Relaxed point defects in BC18OF15 (P-1)

Each is one defect in a periodic cell, named by the atoms that it adds and removes. Nearby atoms may have rearranged, and its site needn't be the most stable one. Unless it was free, the lattice is the bulk crystal's, which may come from another functional.

F in place of one B atom (B3C72F61O4, charge +1, atomic moments summing to 0.7 μB), relaxed in r2SCAN+rVV10:
140
Lattice="-6.2894 -8.403 0.0253 -6.4402 8.2975 0.1562 -3.0495 1.7008 -15.154" pbc="T T T"
F -4.815 0.809 -15.09
F -7.474 2.601 -15.066
F -11.263 0.74 -14.874
F -13.94 2.567 -14.876
F -11.67 6.054 -14.507
F -11.445 3.407 -14.281
F -5.062 3.491 -14.237
F -9.242 4.827 -14.208
F -9.221 -3.427 -14.107
F -11.614 -2.052 -14.017
C -7.186 2.61 -13.758
C -13.548 2.638 -13.609
C -10.85 6.426 -13.52
C -9.591 5.814 -13.393
C -9.399 -2.399 -13.264
F -9.314 1.799 -13.287
C -12.266 3.07 -13.298
C -5.95 3.076 -13.334
C -10.606 -1.713 -13.205
F -9.211 -6.44 -13.062
F -5.936 -0.271 -12.917
C -4.759 -0.878 -12.802
C -8.109 2.192 -12.819
C -14.437 2.286 -12.601
F -7.212 -2.739 -12.432
C -8.362 -2.034 -12.424
C -8.679 6.212 -12.403
C -10.753 -0.656 -12.316
F -11.92 0.014 -12.28
F -7.5 5.588 -12.319
C -5.662 3.125 -11.978
C -11.852 3.173 -11.974
C -3.856 -0.394 -11.781
F -10.635 3.644 -11.677
F -4.472 3.61 -11.559
C -8.52 -0.984 -11.541
C -9.702 -0.252 -11.496
C -9.025 7.214 -11.543
C -7.863 2.213 -11.444
C -13.967 2.397 -11.305
O -4.137 0.587 -11.063
C -6.609 2.698 -11.063
C -12.702 2.803 -10.941
F -7.53 -0.691 -10.681
O -9.85 0.782 -10.629
F -8.164 7.613 -10.604
F -8.404 -6.423 -10.405
B -8.937 1.79 -10.395
F -8.562 -3.597 -10.091
F -8.745 4.678 -9.904
F -6.275 2.762 -9.762
F -12.329 2.854 -9.667
F -5.628 -2.617 -9.46
F -5.809 5.626 -9.521
F -12.212 -0.055 -9.308
C -8.861 -5.758 -9.16
F -5.651 0.107 -9.161
C -8.933 -4.386 -9.083
C -9.158 2.505 -9.025
C -9.111 3.889 -8.868
C -6.118 6.203 -8.351
C -5.972 -2.065 -8.285
F -2.815 0.451 -8.316
C -12.441 -0.817 -8.224
C -2.926 1.765 -8.184
C -5.976 -0.687 -8.138
C -9.385 -3.849 -7.883
F -9.568 0.437 -7.916
C -9.534 1.786 -7.889
F -9.455 -2.522 -7.753
C -9.457 4.532 -7.691
F -9.45 5.877 -7.618
F -6.322 -4.211 -7.336
F -6.342 4.086 -7.311
C -6.314 -2.867 -7.204
C -6.383 5.429 -7.229
C -12.704 -0.233 -6.998
F -12.754 1.12 -6.977
C -3.394 2.332 -7.002
C -6.301 -0.132 -6.915
F -6.338 1.216 -6.862
C -9.756 -4.688 -6.836
C -9.856 2.388 -6.685
C -9.826 3.773 -6.587
C -6.635 -2.274 -5.994
F -3.767 1.532 -6.012
C -6.677 6.052 -6.026
C -6.678 7.436 -5.868
C -6.611 -0.898 -5.796
F -10.192 -4.162 -5.696
F -10.221 1.648 -5.635
F -10.175 4.368 -5.442
F -3.118 -1.144 -5.201
F -6.956 -3.1 -4.978
F -9.439 -1.204 -5.013
F -6.948 5.25 -4.976
F -8.157 -6.055 -4.458
B -6.875 8.139 -4.482
B -6.779 -0.211 -4.405
O -12.293 0.773 -4.246
O -5.858 0.791 -4.201
F -8.166 2.254 -4.24
C -2.751 -1.072 -3.906
C -9.1 -1.11 -3.712
C -7.203 -5.749 -3.558
C -1.484 -0.587 -3.569
C -6.027 -6.488 -3.545
C -6.009 1.855 -3.375
C -7.186 2.594 -3.385
F -4.876 -1.969 -3.332
C -7.842 -0.624 -3.346
F -11.237 -2.002 -3.197
C -3.675 -1.48 -2.96
F -8.54 -3.98 -2.762
C -10.049 -1.513 -2.789
C -7.399 -4.682 -2.7
C -4.965 2.281 -2.559
C -7.354 3.692 -2.562
F -8.5 4.386 -2.592
F -10.303 1.516 -2.472
F -3.809 1.598 -2.538
C -11.454 2.206 -2.522
C -1.205 -0.538 -2.203
C -7.586 -0.578 -1.975
C -5.195 -5.019 -1.819
C -6.391 -4.315 -1.823
C -5.12 3.383 -1.732
C -6.317 4.085 -1.735
C -3.351 -1.414 -1.612
F -12.724 -0.24 -1.583
F -6.382 -0.178 -1.52
C -9.749 -1.447 -1.435
C -2.106 -0.935 -1.236
F -4.221 -4.681 -0.961
F -6.57 -3.275 -0.993
C -8.509 -0.981 -1.031
F -4.135 3.741 -0.894
F -6.484 5.142 -0.922
F -4.212 -1.826 -0.681
F -10.625 -1.838 -0.508

F in place of one C atom (B4C71F61O4, charge +1), loosely relaxed in r2SCAN+rVV10:
140
Lattice="-6.2894 -8.403 0.0253 -6.4402 8.2975 0.1562 -3.0495 1.7008 -15.154" pbc="T T T"
F -11.321 0.764 -15.021
F -5.147 3.472 -14.502
F -11.596 3.461 -14.396
F -11.622 -2.316 -14.182
C -7.167 2.454 -13.866
F -9.35 4.778 -13.86
F -11.696 6.231 -13.876
C -13.721 2.653 -13.798
F -9.374 -3.126 -13.685
C -5.958 3.051 -13.535
F -3.086 1.93 -13.399
C -12.456 3.102 -13.445
C -10.983 -1.606 -13.241
F -12.905 -0.326 -13.197
F -9.154 1.374 -13.238
C -9.506 5.844 -13.064
C -10.681 6.585 -13.076
C -9.675 -2.064 -12.952
C -7.992 1.966 -12.872
C -11.709 -0.566 -12.757
C -14.599 2.243 -12.812
F -5.495 0.118 -12.459
C -4.357 -0.596 -12.418
F -7.57 -2.562 -12.232
C -5.617 3.206 -12.197
F -7.331 5.521 -12.19
C -8.482 6.219 -12.214
C -8.62 -1.726 -12.099
C -12.1 3.152 -12.102
F -11.321 0.283 -11.866
F -4.465 3.819 -11.861
F -10.862 3.553 -11.748
C -7.844 -6.032 -11.609
C -7.68 2.107 -11.517
C -8.616 7.329 -11.403
C -9.759 8.115 -11.429
C -6.478 2.752 -11.217
C -8.387 -0.738 -11.146
C -13.012 2.749 -11.139
O -3.455 0.883 -10.763
O -9.118 0.209 -10.694
F -7.196 -0.831 -10.594
F -7.592 7.673 -10.594
B -8.86 -6.49 -10.517
B -8.598 1.535 -10.415
F -8.718 -3.614 -9.996
F -8.652 4.396 -10.019
F -12.608 2.797 -9.856
F -6.103 2.923 -9.939
F -5.418 -2.824 -9.407
F -11.849 -2.622 -9.446
F -5.308 -0.105 -9.217
F -11.82 0.089 -9.216
C -9.032 -5.806 -9.129
C -9.007 2.218 -9.115
C -9.029 -4.426 -8.955
C -9.016 3.617 -8.985
C -5.795 -2.215 -8.272
C -5.935 6.355 -8.317
C -5.739 -0.833 -8.178
C -12.209 -0.667 -8.172
F -9.339 0.168 -7.963
F -2.986 0.51 -8.038
C -9.387 1.512 -7.965
C -3.055 1.856 -8.012
C -9.361 -3.8 -7.768
C -9.39 4.27 -7.827
F -9.376 5.611 -7.759
F -9.367 -2.457 -7.68
F -6.277 -4.301 -7.263
F -6.35 4.238 -7.343
C -6.236 -2.958 -7.186
C -6.326 5.58 -7.234
C -6.128 -0.21 -7.006
C -12.576 -0.084 -6.973
F -6.125 1.139 -7.01
F -12.598 1.264 -6.943
C -9.769 2.131 -6.79
C -3.404 2.435 -6.804
C -9.708 -4.584 -6.673
C -9.774 3.52 -6.72
C -6.61 -2.296 -6.027
C -6.684 6.201 -6.048
C -6.55 -0.912 -5.879
C -6.654 7.584 -5.871
F -3.744 1.672 -5.762
F -10.132 1.413 -5.729
F -10.143 4.136 -5.6
F -10.071 -4.004 -5.526
F -3.095 -1.091 -5.287
F -9.443 -1.192 -5.175
F -7.027 -3.065 -5
F -7.057 5.393 -5.033
B -6.787 -0.183 -4.521
B -13.181 -0.135 -4.458
F -8.195 -5.938 -4.262
O -5.911 0.851 -4.294
F -8.203 2.342 -4.348
O -12.319 0.907 -4.207
C -2.757 -1.029 -3.984
C -9.127 -1.097 -3.871
C -1.511 -0.52 -3.605
C -6.029 -6.391 -3.459
F -4.875 -1.989 -3.472
C -7.873 -0.612 -3.489
C -7.209 -5.658 -3.397
F -11.268 -1.989 -3.368
C -6.084 1.878 -3.424
C -7.254 2.627 -3.439
C -3.689 -1.488 -3.07
C -10.084 -1.5 -2.956
C -7.454 3.67 -2.554
F -8.599 4.368 -2.599
C -7.373 -4.626 -2.494
F -8.52 -3.93 -2.477
F -10.265 1.603 -2.494
F -3.924 1.556 -2.51
C -5.075 2.246 -2.538
C -11.424 2.279 -2.459
C -1.249 -0.53 -2.234
C -7.631 -0.577 -2.117
C -5.144 -4.99 -1.695
C -3.381 -1.471 -1.718
C -6.342 -4.29 -1.633
C -9.805 -1.437 -1.599
F -12.779 -0.226 -1.59
F -6.426 -0.2 -1.644
C -5.267 3.288 -1.643
C -6.46 3.998 -1.646
C -2.152 -0.993 -1.297
C -8.569 -0.969 -1.184
F -4.154 -4.704 -0.834
F -6.512 -3.281 -0.756
F -4.247 -1.945 -0.82
F -6.657 5.002 -0.776
F -10.693 -1.863 -0.698
F -4.309 3.587 -0.749
F -1.848 -1.011 0.012
F -4.477 0.656 0.006
F -11.019 0.899 0.065

F in place of one C atom (B4C71F61O4, charge -1), loosely relaxed in r2SCAN+rVV10:
140
Lattice="-6.2894 -8.403 0.0253 -6.4402 8.2975 0.1562 -3.0495 1.7008 -15.154" pbc="T T T"
F -7.512 2.637 -15.075
F -11.326 0.788 -15.032
F -4.767 0.809 -15.025
F -11.512 3.447 -14.383
F -11.494 -2.006 -14.243
F -5.134 3.592 -14.224
F -9.162 -3.456 -14.116
F -9.336 4.874 -13.97
F -11.73 6.208 -13.906
C -13.635 2.642 -13.808
C -7.24 2.655 -13.763
F -9.321 -6.391 -13.404
C -12.374 3.075 -13.436
C -9.384 -2.439 -13.267
C -10.559 -1.703 -13.33
F -9.358 1.801 -13.34
C -6.02 3.148 -13.331
C -9.491 5.948 -13.179
C -10.708 6.611 -13.133
C -8.173 2.221 -12.846
C -14.536 2.279 -12.827
F -11.879 0.09 -12.558
C -10.75 -0.629 -12.473
C -4.413 -0.578 -12.469
F -7.252 5.733 -12.455
F -5.596 0.059 -12.435
C -8.42 6.389 -12.419
C -8.424 -2.112 -12.324
F -7.299 -2.838 -12.221
C -12.04 3.135 -12.092
C -5.759 3.201 -11.97
F -10.826 3.59 -11.728
C -7.807 -5.983 -11.618
C -9.765 -0.253 -11.565
C -8.576 7.503 -11.616
C -9.783 8.191 -11.562
C -8.622 -1.036 -11.482
C -7.947 2.256 -11.47
F -4.581 3.7 -11.548
C -12.964 2.76 -11.131
C -6.71 2.769 -11.06
O -3.483 0.944 -10.882
F -7.568 7.935 -10.848
O -9.939 0.799 -10.738
B -8.817 -6.503 -10.554
F -7.695 -0.741 -10.556
B -9.039 1.799 -10.453
F -9.167 4.652 -9.883
F -12.573 2.838 -9.848
F -6.399 2.84 -9.76
F -5.594 -2.481 -9.593
F -6.77 5.792 -9.562
F -5.7 0.235 -9.315
F -11.918 -0.048 -9.218
C -8.916 -6.074 -9.077
C -9.252 2.436 -9.054
F -8.537 -3.71 -8.988
F -11.027 -2.718 -8.821
C -9.318 3.81 -8.842
C -8.886 -4.883 -8.47
C -5.912 -1.936 -8.411
C -6.022 6.158 -8.402
C -5.959 -0.56 -8.266
F -3.115 0.061 -8.288
C -12.295 -0.809 -8.153
F -9.352 0.296 -8.037
C -3.048 1.37 -8.039
C -9.465 1.637 -7.933
C -9.588 4.358 -7.602
F -6.052 -4.084 -7.467
F -9.675 5.689 -7.444
C -6.151 -2.753 -7.316
F -6.653 4.115 -7.338
C -6.531 5.469 -7.228
C -9.289 -4.969 -6.992
C -12.586 -0.227 -6.963
C -6.24 -0.021 -7.023
F -12.509 1.137 -6.923
F -6.324 1.323 -6.942
C -3.277 1.962 -6.873
C -9.757 2.149 -6.682
F -4.076 4.202 -6.694
C -9.824 3.524 -6.518
F -8.278 -4.525 -6.181
C -6.416 -2.182 -6.084
C -6.879 6.105 -6.082
C -6.468 -0.803 -5.894
C -6.753 7.491 -5.835
F -9.993 1.329 -5.651
F -3.709 1.436 -5.73
F -10.165 4.046 -5.333
F -9.276 -1.349 -5.199
F -3.167 -1.209 -5.103
F -7.33 5.308 -5.066
F -6.582 -3.001 -5.027
B -6.699 -0.148 -4.499
B -6.901 8.136 -4.489
F -8.101 2.382 -4.359
O -12.314 0.801 -4.188
O -5.831 0.883 -4.23
F -8.275 -6.164 -4.125
C -9.008 -1.179 -3.894
C -2.754 -1.09 -3.828
C -6.029 -6.478 -3.488
C -7.79 -0.619 -3.489
C -7.229 -5.783 -3.377
F -11.121 -2.171 -3.42
C -6.013 1.922 -3.383
C -7.172 2.684 -3.441
C -7.907 7.66 -3.37
F -4.896 -1.902 -3.204
C -9.98 -1.598 -2.999
C -3.673 -1.447 -2.855
F -8.507 4.458 -2.654
F -10.22 1.612 -2.606
C -11.395 2.266 -2.558
C -7.376 3.747 -2.582
C -7.365 -4.696 -2.536
F -8.537 -4.036 -2.488
C -5.021 2.293 -2.48
F -3.89 1.577 -2.406
C -1.176 -0.583 -2.165
C -7.592 -0.542 -2.11
C -5.086 -4.951 -1.856
C -6.293 -4.271 -1.774
C -6.401 4.08 -1.657
C -9.733 -1.485 -1.639
F -12.668 -0.318 -1.576
F -6.421 -0.097 -1.608
C -5.217 3.358 -1.614
C -3.334 -1.374 -1.515
C -8.532 -0.963 -1.194
C -2.069 -0.933 -1.17
F -4.058 -4.584 -1.07
F -6.425 -3.212 -0.955
F -6.613 5.096 -0.804
F -10.622 -1.93 -0.749
F -4.277 3.666 -0.708
F -4.191 -1.743 -0.556
F -10.918 0.908 0.048

F in place of one C atom (B4C71F61O4, charge -3), loosely relaxed in r2SCAN+rVV10:
140
Lattice="-6.2894 -8.403 0.0253 -6.4402 8.2975 0.1562 -3.0495 1.7008 -15.154" pbc="T T T"
F -4.88 0.824 -15.033
F -11.272 0.775 -14.927
F -11.474 3.523 -14.509
F -5.172 3.644 -14.376
F -9.187 -3.389 -14.25
F -11.552 -1.989 -14.153
C -13.596 2.694 -13.887
F -11.546 6.352 -13.913
C -7.234 2.648 -13.835
F -9.178 4.993 -13.85
F -9.29 -6.318 -13.464
C -12.324 3.12 -13.55
C -9.352 -2.38 -13.374
C -6.026 3.199 -13.442
C -10.551 -1.686 -13.308
F -9.317 1.757 -13.346
C -9.36 6.071 -13.063
C -10.568 6.75 -13.078
C -8.121 2.198 -12.883
C -14.484 2.324 -12.896
F -7.167 -2.723 -12.56
C -8.318 -2.036 -12.523
F -5.488 0.209 -12.465
C -10.702 -0.652 -12.401
C -4.311 -0.44 -12.423
F -11.854 0.037 -12.382
C -11.966 3.141 -12.211
F -7.175 5.839 -12.208
C -8.338 6.506 -12.235
C -5.72 3.285 -12.09
F -10.741 3.578 -11.851
F -4.55 3.832 -11.712
C -8.478 -1.007 -11.615
C -9.657 -0.269 -11.561
C -3.288 0.038 -11.604
C -14.177 2.338 -11.538
C -7.871 2.253 -11.507
C -8.533 7.617 -11.433
C -12.866 2.734 -11.244
C -6.626 2.81 -11.158
F -7.487 -0.732 -10.754
O -3.467 1.122 -10.832
O -9.814 0.76 -10.711
B -8.787 -6.284 -10.569
F -7.56 8.022 -10.609
B -8.903 1.784 -10.453
F -8.336 -3.641 -10.293
F -12.406 2.725 -9.982
F -8.975 4.643 -9.959
F -6.266 2.866 -9.866
F -6.581 5.735 -9.519
F -5.515 -2.9 -9.331
C -8.809 -5.584 -9.214
F -5.459 -0.193 -9.226
F -11.768 -0.108 -9.13
C -9.114 2.447 -9.068
C -8.398 -4.257 -9.018
C -9.167 3.831 -8.895
F -10.847 -2.751 -8.721
C -5.847 6.086 -8.336
C -5.931 -2.277 -8.216
C -5.892 -0.89 -8.158
F -2.658 0.68 -8.241
C -12.162 -0.879 -8.082
C -2.872 2.043 -8.11
F -9.305 0.34 -7.981
C -9.406 1.685 -7.934
C -9.488 4.43 -7.69
F -9.555 5.769 -7.586
F -6.385 4.002 -7.281
C -6.364 5.364 -7.18
F -6.263 -4.343 -7.077
C -6.347 -3.002 -7.106
C -6.28 -0.24 -7.003
F -6.295 1.112 -7.029
C -12.536 -0.313 -6.913
F -12.526 1.048 -6.858
C -3.395 2.35 -6.846
C -9.767 2.249 -6.726
C -9.804 3.631 -6.598
F -9.564 -3.658 -6.5
C -3.636 3.517 -6.192
F -3.742 1.253 -6.093
C -6.793 5.98 -6.052
C -6.736 -2.311 -5.976
C -6.694 -0.918 -5.851
C -6.73 7.37 -5.815
F -10.087 1.472 -5.68
F -10.175 4.184 -5.431
F -3.158 -1.34 -5.125
F -4.355 3.54 -5.054
F -9.533 -1.314 -5.035
F -7.249 5.169 -5.045
F -7.099 -3.069 -4.906
B -6.883 -0.207 -4.491
B -6.912 8.013 -4.483
F -8.278 -6.292 -4.302
F -8.195 2.334 -4.31
O -12.317 0.676 -4.172
O -5.918 0.788 -4.232
C -2.778 -1.197 -3.846
C -9.178 -1.171 -3.745
C -6.077 -6.567 -3.533
C -7.29 -5.887 -3.491
C -7.92 -0.622 -3.422
C -6.083 1.829 -3.398
C -7.238 2.603 -3.41
C -7.941 7.573 -3.371
F -4.914 -2.045 -3.253
F -11.261 -2.157 -3.17
C -3.714 -1.55 -2.887
C -10.09 -1.596 -2.798
C -7.489 -4.784 -2.682
F -8.668 -4.142 -2.703
F -10.291 1.609 -2.588
C -11.481 2.232 -2.588
F -8.545 4.388 -2.598
F -3.911 1.535 -2.508
C -5.067 2.221 -2.526
C -7.413 3.668 -2.55
C -1.24 -0.631 -2.163
C -7.669 -0.546 -2.043
C -5.223 -4.964 -1.926
C -6.449 -4.318 -1.897
C -5.224 3.293 -1.664
C -6.409 4.014 -1.665
F -6.446 -0.161 -1.597
F -6.463 8.073 -1.572
C -3.403 -1.437 -1.542
C -9.786 -1.487 -1.446
C -2.153 -0.967 -1.182
F -4.225 -4.536 -1.133
F -6.624 -3.237 -1.118
C -8.56 -0.957 -1.077
F -4.241 3.625 -0.81
F -6.587 5.05 -0.827
F -4.278 -1.796 -0.593
F -10.651 -1.886 -0.497
F -4.499 0.908 0.01
F -10.92 0.982 -0.027

F in place of one C atom (B4C71F61O4, charge -2, atomic moments summing to 0.6 μB), loosely relaxed in r2SCAN+rVV10:
140
Lattice="-6.2894 -8.403 0.0253 -6.4402 8.2975 0.1562 -3.0495 1.7008 -15.154" pbc="T T T"
F -11.29 0.751 -15.018
F -4.77 0.796 -15.015
F -11.485 3.403 -14.395
F -11.527 -2.003 -14.261
F -5.191 3.622 -14.256
F -9.193 -3.438 -14.16
F -9.292 4.858 -13.95
F -11.708 6.161 -13.915
C -13.637 2.633 -13.81
C -7.261 2.628 -13.792
F -9.351 -6.339 -13.437
F -9.359 1.742 -13.366
C -12.374 3.062 -13.447
C -6.061 3.159 -13.355
C -9.413 -2.434 -13.295
C -10.593 -1.706 -13.344
C -9.476 5.935 -13.16
C -10.701 6.583 -13.125
C -8.185 2.188 -12.87
C -14.558 2.306 -12.835
F -11.92 0.07 -12.558
C -10.789 -0.643 -12.476
C -4.43 -0.602 -12.475
F -5.63 0.016 -12.469
C -8.446 -2.115 -12.357
F -7.242 5.78 -12.417
C -8.428 6.414 -12.393
F -7.31 -2.819 -12.278
C -12.063 3.137 -12.097
C -5.796 3.249 -11.998
F -10.832 3.562 -11.722
C -7.863 -5.933 -11.616
C -9.8 -0.268 -11.573
F -4.653 3.811 -11.583
C -8.61 7.53 -11.598
C -9.826 8.216 -11.552
C -8.654 -1.048 -11.506
C -7.973 2.244 -11.493
C -13.003 2.791 -11.145
C -6.747 2.795 -11.096
O -3.579 0.999 -10.955
F -7.602 7.963 -10.831
O -9.963 0.787 -10.748
F -7.723 -0.749 -10.588
B -8.869 -6.441 -10.538
B -9.062 1.79 -10.475
F -12.599 2.869 -9.862
F -9.18 4.645 -9.925
F -6.451 2.903 -9.796
F -5.614 -2.423 -9.594
F -6.857 5.803 -9.51
F -5.832 0.283 -9.311
F -11.908 -0.059 -9.193
C -8.948 -6.044 -9.11
C -9.259 2.437 -9.076
F -8.39 -3.671 -8.976
F -11.07 -2.724 -8.884
C -9.31 3.812 -8.875
C -8.741 -4.858 -8.42
C -5.938 -1.896 -8.407
C -6.022 6.144 -8.391
C -6.036 -0.522 -8.263
F -3.327 0.139 -8.299
C -12.273 -0.823 -8.129
C -3.189 1.466 -8.103
F -9.358 0.298 -8.048
C -9.46 1.64 -7.954
C -9.55 4.373 -7.635
F -5.978 -4.053 -7.467
F -9.635 5.704 -7.485
C -6.128 -2.731 -7.314
F -6.568 4.078 -7.306
C -6.477 5.434 -7.203
C -9.19 -4.921 -7
C -6.309 0.005 -7.014
C -12.552 -0.247 -6.936
F -12.466 1.113 -6.875
F -6.441 1.343 -6.92
C -3.36 2.072 -6.918
C -9.728 2.166 -6.704
F -10.15 -3.98 -6.636
C -9.777 3.541 -6.547
F -8.167 -4.613 -6.079
C -6.395 -2.17 -6.079
C -6.829 6.061 -6.056
C -6.485 -0.794 -5.888
C -6.711 7.45 -5.816
F -9.96 1.353 -5.663
F -3.744 1.518 -5.749
F -10.099 4.071 -5.358
F -9.28 -1.332 -5.181
F -3.142 -1.224 -5.095
F -6.508 -2.986 -5.011
F -7.261 5.258 -5.032
B -6.697 -0.152 -4.492
B -6.867 8.086 -4.474
F -8.09 2.366 -4.33
O -12.272 0.745 -4.153
O -5.82 0.869 -4.211
F -8.258 -6.269 -4.078
C -9.002 -1.18 -3.879
C -2.733 -1.114 -3.82
C -6.003 -6.523 -3.472
C -7.78 -0.625 -3.477
C -7.214 -5.844 -3.36
F -11.106 -2.174 -3.391
C -5.999 1.907 -3.366
C -7.158 2.669 -3.416
C -7.883 7.623 -3.357
F -4.881 -1.918 -3.205
C -9.962 -1.606 -2.974
C -3.658 -1.466 -2.851
F -10.193 1.607 -2.593
C -7.365 3.731 -2.558
F -8.501 4.436 -2.627
C -7.362 -4.74 -2.541
F -8.542 -4.094 -2.492
C -11.377 2.249 -2.549
C -5.007 2.284 -2.466
F -3.874 1.574 -2.392
C -1.159 -0.615 -2.152
C -7.575 -0.559 -2.099
C -5.079 -4.96 -1.861
C -6.291 -4.29 -1.789
C -9.711 -1.506 -1.614
F -12.652 -0.357 -1.556
F -6.4 -0.12 -1.601
C -5.201 3.347 -1.599
C -6.387 4.067 -1.639
C -3.324 -1.392 -1.51
C -8.507 -0.985 -1.176
C -2.061 -0.953 -1.16
F -4.058 -4.574 -1.075
F -6.434 -3.219 -0.986
F -6.599 5.085 -0.791
F -10.592 -1.959 -0.722
F -4.257 3.654 -0.697
F -4.192 -1.76 -0.56
F -10.912 0.888 0.034
F -4.479 0.893 0.047

F in place of one O atom (B4C72F61O3, charge +1), loosely relaxed in r2SCAN+rVV10:
140
Lattice="-6.2894 -8.403 0.0253 -6.4402 8.2975 0.1562 -3.0495 1.7008 -15.154" pbc="T T T"
F -4.905 0.75 -15.091
F -11.27 0.669 -14.997
F -5.174 3.488 -14.427
F -11.472 3.396 -14.244
F -11.545 -2.114 -14.1
F -9.178 -3.469 -14.023
F -9.28 4.867 -13.983
F -11.665 6.24 -13.97
C -7.263 2.58 -13.878
C -13.615 2.572 -13.737
C -6.021 3.078 -13.496
F -3.024 1.915 -13.417
F -9.373 1.76 -13.314
C -12.362 3.006 -13.334
C -9.377 -2.431 -13.214
C -10.59 -1.749 -13.247
C -9.462 5.916 -13.166
C -10.669 6.604 -13.151
C -8.164 2.185 -12.915
C -14.538 2.176 -12.784
C -4.388 -0.61 -12.453
F -5.558 0.054 -12.451
C -10.801 -0.67 -12.397
F -11.937 0.019 -12.429
F -7.24 -2.759 -12.258
C -8.375 -2.065 -12.325
F -7.285 5.611 -12.288
C -8.438 6.305 -12.321
C -5.688 3.172 -12.149
C -12.054 3.034 -11.98
F -4.503 3.69 -11.786
F -10.826 3.451 -11.578
C -8.576 -1 -11.461
C -9.772 -0.323 -11.545
C -7.878 2.268 -11.542
C -8.613 7.384 -11.476
C -9.794 8.116 -11.469
C -14.27 2.191 -11.414
C -6.604 2.768 -11.199
C -12.997 2.634 -11.05
O -3.518 0.864 -10.778
F -9.924 0.836 -10.723
F -7.664 -0.647 -10.555
F -7.637 7.71 -10.608
B -8.903 -6.528 -10.516
B -8.838 1.991 -10.427
F -8.715 -3.648 -10.021
F -6.249 2.867 -9.914
F -8.727 4.731 -9.86
F -12.631 2.661 -9.753
F -5.59 -2.778 -9.488
F -5.637 5.599 -9.443
F -5.583 -0.054 -9.302
F -11.873 -0.094 -9.218
C -9.105 -5.822 -9.141
C -9.128 2.536 -9.061
C -9.058 -4.441 -8.977
C -9.099 3.925 -8.851
C -5.938 -2.182 -8.337
C -5.993 6.187 -8.291
C -12.256 -0.835 -8.161
C -5.927 -0.799 -8.241
F -9.467 0.417 -8.056
F -3.17 0.509 -8.051
C -9.496 1.756 -7.956
C -3.168 1.858 -8.025
C -9.38 -3.799 -7.793
F -9.36 -2.454 -7.716
C -9.466 4.517 -7.66
F -9.466 5.849 -7.532
F -6.288 -4.287 -7.308
F -6.398 4.081 -7.281
C -6.29 -2.941 -7.229
C -6.37 5.426 -7.193
C -12.6 -0.235 -6.963
C -6.26 -0.2 -7.039
F -12.604 1.114 -6.951
F -6.285 1.15 -7.032
C -3.493 2.454 -6.82
C -9.746 -4.564 -6.692
C -9.847 2.312 -6.743
C -9.841 3.698 -6.597
C -6.623 -2.302 -6.045
C -6.709 6.065 -6.01
C -6.598 -0.918 -5.893
F -3.861 1.711 -5.774
C -6.67 7.448 -5.848
F -10.201 1.543 -5.719
F -10.087 -3.971 -5.544
F -10.206 4.25 -5.446
F -3.113 -1.126 -5.231
F -9.483 -1.166 -5.132
F -6.96 -3.09 -5.003
F -7.075 5.273 -4.981
B -6.805 -0.205 -4.516
B -6.883 8.155 -4.464
F -8.149 -6.054 -4.372
O -5.915 0.818 -4.299
F -8.208 2.297 -4.339
O -12.287 0.779 -4.217
C -2.767 -1.062 -3.93
C -9.138 -1.111 -3.831
C -1.507 -0.579 -3.565
C -6.003 -6.486 -3.507
C -7.181 -5.749 -3.492
C -7.876 -0.634 -3.466
F -4.896 -1.978 -3.401
C -6.078 1.857 -3.442
C -7.25 2.602 -3.444
F -11.276 -2.012 -3.306
C -3.703 -1.488 -3.005
C -10.08 -1.533 -2.908
C -7.361 -4.69 -2.623
F -8.506 -3.992 -2.647
F -3.9 1.577 -2.563
C -5.057 2.258 -2.584
C -7.44 3.666 -2.583
F -8.584 4.366 -2.625
F -10.25 1.532 -2.503
C -11.41 2.209 -2.506
C -1.241 -0.552 -2.194
C -7.612 -0.615 -2.096
C -5.138 -5.026 -1.784
C -6.339 -4.33 -1.76
C -3.394 -1.442 -1.653
C -5.232 3.322 -1.711
C -6.43 4.024 -1.706
C -9.773 -1.493 -1.556
F -12.766 -0.258 -1.557
F -6.403 -0.225 -1.642
C -8.53 -1.033 -1.153
C -2.157 -0.971 -1.248
F -4.155 -4.694 -0.933
F -6.518 -3.304 -0.909
F -6.617 5.051 -0.861
F -4.257 3.649 -0.847
F -4.266 -1.869 -0.738
F -10.646 -1.917 -0.642
F -4.531 0.829 -0.016
F -10.876 0.861 0.116
